Relaxed structures: amorphous W77Zr13B10

A learned potential made each cell by melting and quenching, and DFT then relaxed it at 0 K.

A cell of the glass, with its volume free (10 B, 77 W and 13 Zr atoms), relaxed in r2SCAN:
100
Lattice="11.7645 0 0 0 11.7645 0 0 0 11.7645" pbc="T T T"
W 1.717 5.202 0.041
W 1.691 2.317 0.07
W 8.9 9.2 0.273
Zr 8.885 2.06 0.609
W 4.073 3.176 0.625
W 11.173 3.906 0.682
W 4.074 5.866 0.721
W 4.11 8.641 0.713
W 1.474 11.331 0.773
W 6.398 6.977 0.959
W 4.517 11.385 1.148
W 10.282 11.325 1.257
Zr 7.771 4.417 1.543
W 11.678 8.948 1.72
W 7.658 11.515 1.895
W 8.888 7.295 2.004
W 11.623 1.609 2.199
W 11.377 6.24 2.251
W 5.839 2.065 2.378
W 1.832 4.137 2.45
W 6.483 9.282 2.481
W 2.215 6.96 2.628
Zr 2.768 1.194 2.788
W 2.944 9.797 2.875
W 4.715 4.635 2.967
B 9.197 5.47 3.126
W 10.609 3.825 3.239
W 4.669 7.357 3.311
W 9.553 9.574 3.286
W 8.284 1.911 3.36
B 9.764 0.067 3.483
W 0.357 11.219 3.593
B 6.66 3.657 3.715
W 7.026 6.028 3.686
W 5.299 11.711 3.756
W 0.361 8.577 4.256
W 0.993 2.741 4.548
W 0.701 5.681 4.672
W 7.515 8.247 4.696
W 9.889 6.649 4.812
W 8.476 4.15 4.922
W 7.893 11.114 4.924
W 5.142 9.454 4.977
B 10.334 10.93 5.017
W 3.212 5.22 5.051
W 10.083 1.459 5.296
W 2.828 10.788 5.289
W 6.752 1.984 5.432
W 2.725 7.995 5.413
Zr 3.572 2.149 5.591
W 5.735 4.421 5.685
W 9.836 8.92 6.039
W 10.765 4.043 6.06
W 5.385 7.176 6.164
W 0.729 0.955 6.368
W 0.546 10.041 6.527
W 5.382 11.583 6.478
W 7.929 6.369 6.671
W 0.447 7.232 6.806
W 7.284 9.563 7.02
B 3.879 4.309 7.136
Zr 1.43 4.106 7.199
W 9.954 11.238 7.27
W 7.737 0.754 7.586
W 7.905 3.606 7.57
W 3.137 6.416 7.702
W 3.092 11.538 7.829
W 4.312 9.051 7.915
Zr 5.131 2.381 8.059
W 5.642 5.495 8.096
Zr 10.184 5.732 8.265
Zr 10.351 2.037 8.393
W 1.718 8.784 8.674
W 1.772 1.982 8.838
B 8.03 10.354 8.829
B 7.824 5.575 8.94
Zr 10.122 8.909 8.945
W 0.677 11.368 8.868
W 1.151 6.29 9.283
Zr 6.885 7.974 9.318
Zr 5.734 11.2 9.325
B 10.489 11.442 9.552
W 3.346 4.095 9.708
W 7.447 2.25 9.751
W 0.21 3.903 9.98
W 3.893 7.067 10.141
B 4.962 9.018 10.198
W 9.234 4.113 10.318
B 5.012 2.629 10.411
W 3.446 0.994 10.508
W 3.04 10.094 10.476
Zr 6.177 4.713 10.641
W 8.609 11.489 10.552
W 11.702 9.974 11.013
W 11.23 1.274 11.075
W 8.391 6.549 11.069
Zr 10.939 6.813 11.29
W 6.105 1.177 11.649
W 1.732 7.955 11.743
W 6.373 9.983 11.715

A cell of the glass, with its volume free (10 B, 77 W and 13 Zr atoms), relaxed in r2SCAN:
100
Lattice="11.7776 0 0 0 11.7776 0 0 0 11.7776" pbc="T T T"
W 1.086 6.544 0.048
W 3.645 0.269 0.463
W 6.051 1.688 0.545
B 1.815 1.714 0.687
W 1.494 3.976 0.848
W 5.05 8.568 1.041
W 6.027 4.214 1.132
Zr 8.843 0.462 1.231
W 3.859 5.721 1.185
W 8.631 3.163 1.283
W 8.566 5.678 1.347
W 11.336 2.083 1.428
Zr 8.228 8.883 1.456
W 10.814 7.174 1.804
W 10.968 10.36 1.818
W 5.968 11.475 2.105
W 1.416 0.154 2.276
Zr 3.705 2.384 2.428
Zr 1.518 8.506 2.354
W 11.139 4.611 2.473
W 6.406 6.631 2.653
W 3.529 10.45 2.698
W 1.938 5.723 2.938
B 7.382 4.441 3.047
W 6.686 2.296 3.426
W 5.814 9.293 3.52
W 3.974 7.315 3.566
W 9.55 2.67 3.723
W 5.064 4.65 3.825
W 11.046 0.422 3.932
W 9.071 6.123 3.905
W 10.469 8.845 4.004
Zr 8.234 11.244 4.048
W 5.096 0.189 4.43
Zr 1.069 3.126 4.411
W 0.024 6.392 4.565
W 8.039 8.412 4.642
W 0.899 10.264 4.56
B 2.046 7.529 4.679
W 2.478 0.568 4.808
W 3.461 9.591 5.288
W 2.766 5.167 5.424
B 11.067 2.123 5.507
W 4.507 2.67 5.518
Zr 7.345 4.117 5.646
Zr 5.924 7.143 5.729
W 10.246 4.256 5.79
W 9.077 1.386 5.949
W 6.25 10.3 5.924
W 10.038 10.221 6.259
W 0.393 0.369 6.485
Zr 9.73 7.071 6.565
W 3.329 7.357 6.609
W 6.458 1.232 6.658
Zr 0.703 8.434 6.687
B 2.038 10.662 6.796
W 3.924 0.16 6.951
W 0.558 5.292 7.016
B 4.865 9.055 7.103
W 4.713 4.998 7.155
W 7.492 8.773 7.498
W 11.464 2.725 7.743
W 8.367 11.472 7.727
Zr 2.705 3.064 7.909
W 8.656 2.76 8.125
W 5.971 3.161 8.362
Zr 7.395 5.952 8.496
W 2.949 9.299 8.518
W 5.691 10.672 8.57
W 10.629 0.455 8.83
W 10.03 4.826 8.833
W 2.42 6.332 8.813
W 5.135 7.573 8.764
W 9.664 8.984 8.791
W 0.271 9.988 9.035
Zr 2.17 0.161 9.259
W 11.425 6.952 9.264
B 7.685 10.442 9.479
W 4.809 1.084 9.726
W 0.877 4.552 9.774
W 7.489 1.121 9.894
W 4.802 5.025 9.998
B 1.431 8.159 9.983
W 7.045 8.594 10.348
W 0.663 2.235 10.51
W 9.857 2.212 10.641
B 5.793 3.046 10.643
W 4.325 10.089 10.643
W 7.767 4.162 10.699
W 9.464 10.712 10.728
W 9.168 6.974 10.857
B 2.782 5.17 10.971
W 3.52 7.45 10.955
W 3.475 2.862 11.157
W 11.246 8.711 11.426
W 10.667 4.708 11.532
W 6.592 10.98 11.475
W 0.123 11.726 11.498
W 6.39 6.528 11.573
W 1.967 9.711 11.556

A cell of the glass, with its volume free (10 B, 77 W and 13 Zr atoms), relaxed in r2SCAN:
100
Lattice="11.7573 0 0 0 11.7573 0 0 0 11.7573" pbc="T T T"
W 11.459 5.882 0.027
W 5.273 10.123 0.15
W 9.573 1.627 0.197
W 4.151 4.574 0.348
W 5.287 7.234 0.65
W 7.837 8.861 0.585
W 0.402 0.456 0.789
W 11.748 3.294 0.774
W 2.427 6.858 0.777
W 4.935 1.447 0.908
W 2.496 2.465 0.866
Zr 0.618 9.144 0.974
W 7.493 11.643 0.993
W 9.145 4.21 1.183
B 9.958 9.007 1.428
W 6.396 4.676 1.632
W 9.853 6.887 1.899
W 3.389 9.247 1.939
B 0.413 6.745 2.02
W 2.881 0.116 2.225
W 7.225 2.23 2.216
W 1.928 4.755 2.167
W 9.973 10.963 2.164
W 7.347 6.785 2.59
W 5.963 9.226 2.659
Zr 9.944 1.788 2.835
W 11.284 4.832 3.092
Zr 4.355 6.324 3.14
W 5.489 0.045 3.217
B 7.901 0.12 3.249
W 8.461 9.001 3.395
Zr 4.305 2.942 3.471
Zr 1.036 2.373 3.577
W 1.897 7.402 3.56
W 8.86 4.2 3.716
Zr 0.761 10.775 3.769
Zr 11.041 8.204 3.958
W 6.502 4.755 4.452
W 4.062 9.743 4.532
W 7.391 1.784 4.797
W 9.571 11.221 4.834
W 2.134 4.876 4.904
W 8.861 6.515 4.923
W 6.23 7.733 4.952
W 6.909 10.564 5.137
Zr 2.641 0.73 5.157
B 1.475 8.782 5.215
W 10.312 2.366 5.383
B 5.637 2.997 5.726
W 11.402 4.907 5.842
W 3.448 7.477 5.829
W 5.113 0.656 6.056
W 4.634 5.069 6.113
W 8.187 4.076 6.323
W 11.412 9.647 6.336
W 8.615 8.665 6.36
W 11.752 0.366 6.711
W 0.915 7.227 6.804
W 8.664 0.899 6.92
Zr 2.503 10.036 6.984
W 3.677 2.738 7.087
W 0.895 2.826 7.084
W 6.703 6.456 7.134
W 5.463 9.058 7.111
W 9.663 6.073 7.43
W 2.328 5.227 7.528
W 10.002 3.097 7.919
W 6.635 11.323 7.906
Zr 6.484 2.572 8.108
W 9.613 10.492 8.137
B 4.648 0.903 8.325
W 2.237 0.853 8.421
W 3.598 7.642 8.465
W 10.919 8.083 8.536
B 2.229 3.354 8.854
W 0.041 4.989 8.87
W 8.292 7.888 9.049
W 10.874 0.857 9.156
Zr 4.687 4.855 9.167
W 7.648 5.114 9.175
W 4.296 10.464 9.187
Zr 0.779 10.312 9.663
W 8.4 0.975 9.771
B 9.872 6.195 9.805
W 1.364 7.201 9.86
W 5.865 7.669 9.984
W 3.886 2.271 10.079
W 7.372 10.11 10.074
W 5.817 0.551 10.32
W 0.957 2.14 10.339
W 9.747 3.922 10.383
B 3.621 6.523 10.642
W 2.013 4.689 10.717
W 3.235 8.799 10.935
W 10.233 8.214 10.999
Zr 6.859 3.128 11.122
B 6.106 5.513 11.086
W 9.967 10.808 11.28
W 2.831 11.645 11.369
W 8.17 6.241 11.496

A cell of the glass, with its volume free (10 B, 77 W and 13 Zr atoms), relaxed in r2SCAN:
100
Lattice="11.7724 0 0 0 11.7724 0 0 0 11.7724" pbc="T T T"
W 10.129 2.353 0.117
W 3.951 2.648 0.065
W 11.495 11.271 0.134
W 6.008 4.299 0.281
W 2.056 4.806 0.368
W 8.148 5.871 0.683
Zr 7.289 9.017 0.682
W 1.131 7.764 0.948
W 11.075 4.811 0.977
W 10.177 7.342 1.02
B 3.343 0.789 1.142
Zr 1.061 2.132 1.141
B 6.397 11.51 1.137
W 3.829 8.812 1.173
W 8.559 0.392 1.31
W 1.959 10.705 1.353
W 5.551 6.801 1.506
B 10.749 0.866 1.712
W 8.441 3.294 1.665
W 5.827 1.833 2.018
W 3.983 4.364 2.178
Zr 10.139 9.832 2.342
W 4.59 11.112 2.409
W 6.753 4.616 2.828
W 3.039 6.666 2.837
W 1.013 4.536 2.944
W 3.265 2.074 3.128
W 9.658 5.442 3.058
W 10.412 2.521 3.245
W 0.1 6.992 3.243
W 7.714 7.3 3.286
W 7.327 11.025 3.262
W 0.185 11.661 3.276
B 9.854 7.804 3.582
Zr 2.138 9.027 3.784
Zr 5.437 8.83 3.899
W 7.796 1.758 4.042
W 2.589 11.696 4.165
W 5.131 5.888 4.287
W 5.271 3.092 4.498
W 0.946 2.179 4.558
W 9.897 11.687 4.783
W 5.422 0.354 4.866
W 2.702 4.39 4.961
W 11.358 9.123 5.026
W 11.291 4.458 5.123
Zr 8.036 4.46 5.205
W 8.557 9.08 5.177
W 9.916 6.794 5.603
W 1.121 6.625 5.704
W 6.886 6.861 5.933
W 3.773 7.424 5.936
W 3.726 10.32 5.997
W 0.897 11.412 6.221
W 7.767 11.482 6.214
W 9.191 2.438 6.438
Zr 3.265 1.645 6.491
W 6.457 2.261 6.743
W 6.188 9.124 6.738
Zr 4.712 4.581 7.003
W 1.69 9.075 7.093
W 10.201 9.591 7.227
Zr 0.22 2.363 7.294
W 1.613 4.768 7.609
W 10.593 5.038 7.606
W 9.99 0.4 7.738
W 5.526 11.326 7.749
B 4.04 8.886 7.807
W 7.835 5.002 7.986
W 8.801 7.339 8.077
W 11.718 7.459 8.083
W 5.487 7.019 8.312
W 2.748 6.926 8.426
B 1.854 1.014 8.642
W 7.539 1.038 8.66
W 3.108 10.917 8.663
W 0.281 10.875 8.886
Zr 7.722 9.455 9.115
B 11.62 3.926 9.244
Zr 4.539 1.647 9.299
W 9.359 2.892 9.259
W 6.387 3.594 9.328
W 1.958 3.121 9.826
W 3.935 4.832 9.755
W 11.627 1.575 9.958
W 4.896 8.944 9.963
W 9.796 5.547 10.191
W 0.785 5.998 10.159
W 9.409 0.015 10.406
W 6.746 6.418 10.407
Zr 10.62 8.786 10.416
Zr 1.921 9.094 10.449
B 8.669 7.489 10.746
W 6.845 11.267 10.67
W 2.136 0.451 10.854
B 0.181 3.738 11.031
B 8.27 3.995 11.038
W 7.2 1.948 11.342
W 3.696 6.793 11.312
W 4.432 11.085 11.485

A cell of the glass, with its volume free (10 B, 77 W and 13 Zr atoms), relaxed in r2SCAN:
100
Lattice="11.758 0 0 0 11.758 0 0 0 11.758" pbc="T T T"
W 8.256 8.891 0.29
W 6.974 1.991 0.412
B 0.61 3.292 0.362
W 8.731 4.373 0.43
W 2.173 4.908 0.594
B 6.459 4.166 0.716
W 2.607 2.233 0.789
W 10.2 10.798 1.066
W 6.818 11.044 1.132
Zr 10.08 2.076 1.21
W 4.341 10.149 1.336
W 3.36 7.516 1.431
W 10.692 8.236 1.385
W 1.599 9.571 1.424
W 0.718 0.207 1.731
Zr 11.058 5.286 1.791
W 5.144 5.722 1.771
W 4.8 3.081 1.994
W 8.331 6.62 2.114
W 6.273 8.267 2.108
W 3.403 0.44 2.571
W 7.38 3.55 2.723
W 8.057 0.74 2.911
Zr 0.798 2.842 2.856
W 1.103 7.187 2.882
W 8.779 9.713 2.988
W 2.617 5.095 3.352
B 6.413 6.346 3.575
W 0.023 9.658 3.575
W 10.541 0.374 3.766
W 5.628 1.304 3.798
W 2.848 9.564 3.834
W 9.735 3.064 3.866
W 10.131 7.441 4.046
W 4.218 7.242 4.108
W 5.646 10.337 4.068
W 1.313 0.202 4.424
W 5.345 4.423 4.45
W 3.194 2.448 4.466
W 7.463 8.202 4.508
W 8.233 5.29 4.626
B 1.509 3.755 5.049
Zr 11.468 5.268 5.014
W 7.429 2.373 5.301
W 8.114 11.33 5.274
W 3.691 0.014 5.537
W 11.698 2.231 5.549
B 9.496 1.487 5.567
W 10.28 9.516 5.659
Zr 1.387 7.546 5.816
W 5.991 6.51 5.909
W 3.084 4.85 6.014
W 3.882 9.369 6.336
B 10.802 7.434 6.382
W 4.811 2.434 6.46
W 1.377 10.361 6.456
W 9.688 3.693 6.59
W 8.779 6.683 6.769
W 6.501 8.903 6.809
W 10.741 0.084 6.911
B 5.073 4.799 6.931
W 5.904 11.69 6.9
W 7.11 4.21 6.973
W 1.919 1.504 7.09
W 0.905 4.015 7.437
W 8.505 10.247 7.567
W 8.413 1.436 7.742
Zr 3.886 6.958 7.714
W 11.188 6.189 8.2
W 10.986 8.832 8.344
W 1.879 8.932 8.502
W 11.023 2.22 8.623
W 3.792 4.152 8.567
W 3.833 11.683 8.75
W 4.959 9.318 8.835
W 6.11 5.771 8.947
W 0.93 11.564 8.899
Zr 6.038 2.378 9.112
Zr 8.764 4.708 9.206
W 1.826 5.587 9.3
Zr 8.191 8.057 9.3
Zr 9.77 11.233 9.829
Zr 2.185 2.495 9.865
Zr 6.829 11.298 9.861
W 8.917 2.175 10.323
W 11.398 4.291 10.483
B 6.986 3.919 10.781
W 3.957 6.527 10.753
B 10.211 8.835 10.771
W 3.051 9.03 10.808
B 4.647 10.613 10.798
W 0.02 1.215 11.024
W 0.327 10.067 10.984
W 4.696 3.994 11.102
W 9.787 6.585 11.216
Zr 0.763 7.257 11.182
W 5.744 8.576 11.267
W 2.531 11.562 11.317
W 4.749 0.997 11.51
W 6.997 6.222 11.465

A cell of the glass, with its volume free (10 B, 77 W and 13 Zr atoms), relaxed in r2SCAN:
100
Lattice="11.7848 0 0 0 11.7848 0 0 0 11.7848" pbc="T T T"
Zr 0.461 9.029 0.017
W 5.817 9.693 0.498
W 1.61 2.877 0.564
W 4.653 2.811 0.698
Zr 9.488 9.975 0.699
Zr 10.27 1.849 1.081
B 1.849 5.108 1.109
W 7.803 7.456 1.108
W 0.59 11.728 1.239
W 9.057 4.749 1.302
W 6.479 5.108 1.414
W 7.315 2.44 1.588
W 3.966 5.894 1.572
W 7.726 11.668 1.844
W 10.416 7.12 1.96
W 2.552 10.077 2.043
B 7.285 9.513 2.105
W 5.282 0.278 2.226
W 1.438 6.996 2.365
W 2.99 1.248 2.475
W 11.775 4.704 2.48
W 5.619 7.932 2.533
B 3.387 8.049 2.502
W 11.594 9.382 2.732
W 2.647 4.094 2.999
W 0.629 1.923 3.051
W 5.035 2.923 3.399
B 9.79 5.241 3.425
W 8.843 9.044 3.538
Zr 9.852 0.037 3.713
W 8.075 6.621 3.724
W 10.163 2.978 3.792
W 7.763 4.006 3.846
W 1.363 11.375 4.001
W 7.181 1.424 4.062
W 5.646 5.451 4.109
W 6.629 10.465 4.2
B 0.634 3.674 4.31
W 4.013 9.707 4.286
W 3.591 6.868 4.383
W 1.647 8.576 4.591
Zr 10.945 7.118 4.769
B 3.822 4.535 4.952
W 1.628 5.39 5.207
W 6.141 7.909 5.345
W 10.991 9.982 5.271
Zr 2.545 2.506 5.363
Zr 4.451 0.482 5.479
W 9.447 4.956 5.739
W 11.677 0.808 5.889
W 9.023 2.25 6.079
Zr 5.908 3.134 6.246
W 8.399 9.098 6.251
W 7.347 0.232 6.363
W 11.681 3.438 6.401
W 1.889 10.536 6.493
W 7.193 5.879 6.643
W 4.442 5.86 6.748
W 3.82 8.673 6.822
W 1.756 7.265 6.972
W 5.708 10.209 6.962
W 9.72 11.389 7.297
W 11.335 5.78 7.402
W 11.324 8.706 7.406
B 3.811 2.466 7.704
W 1.612 1.616 7.817
W 2.416 4.517 7.949
W 9.112 4.168 8.249
W 10.684 1.848 8.346
W 6.251 7.633 8.302
W 9.222 7.211 8.427
W 7.9 1.699 8.548
W 3.254 11.42 8.534
W 5.428 1.014 8.597
W 7.722 10.426 8.672
W 0.206 11.186 8.746
Zr 5.348 4.383 9.106
W 3.651 7.004 9.113
W 2.051 9.239 9.111
W 0.359 3.864 9.4
Zr 0.697 6.907 9.642
W 5.011 9.626 9.609
B 10.342 5.495 9.651
W 10.221 9.496 9.713
W 3.035 2.568 9.901
W 9.524 0.505 10.254
W 7.807 5.689 10.352
W 0.709 1.224 10.484
B 5.089 2.057 10.508
W 7.562 8.608 10.499
W 9.778 3.284 10.565
W 2.787 5.093 10.832
W 7.162 3.135 10.906
B 11.256 11.125 11.015
Zr 6.676 0.253 11.103
W 5.465 6.791 11.149
W 9.896 7.172 11.18
Zr 3.477 11.766 11.457
W 11.674 5.212 11.732
Zr 3.255 8.235 11.726
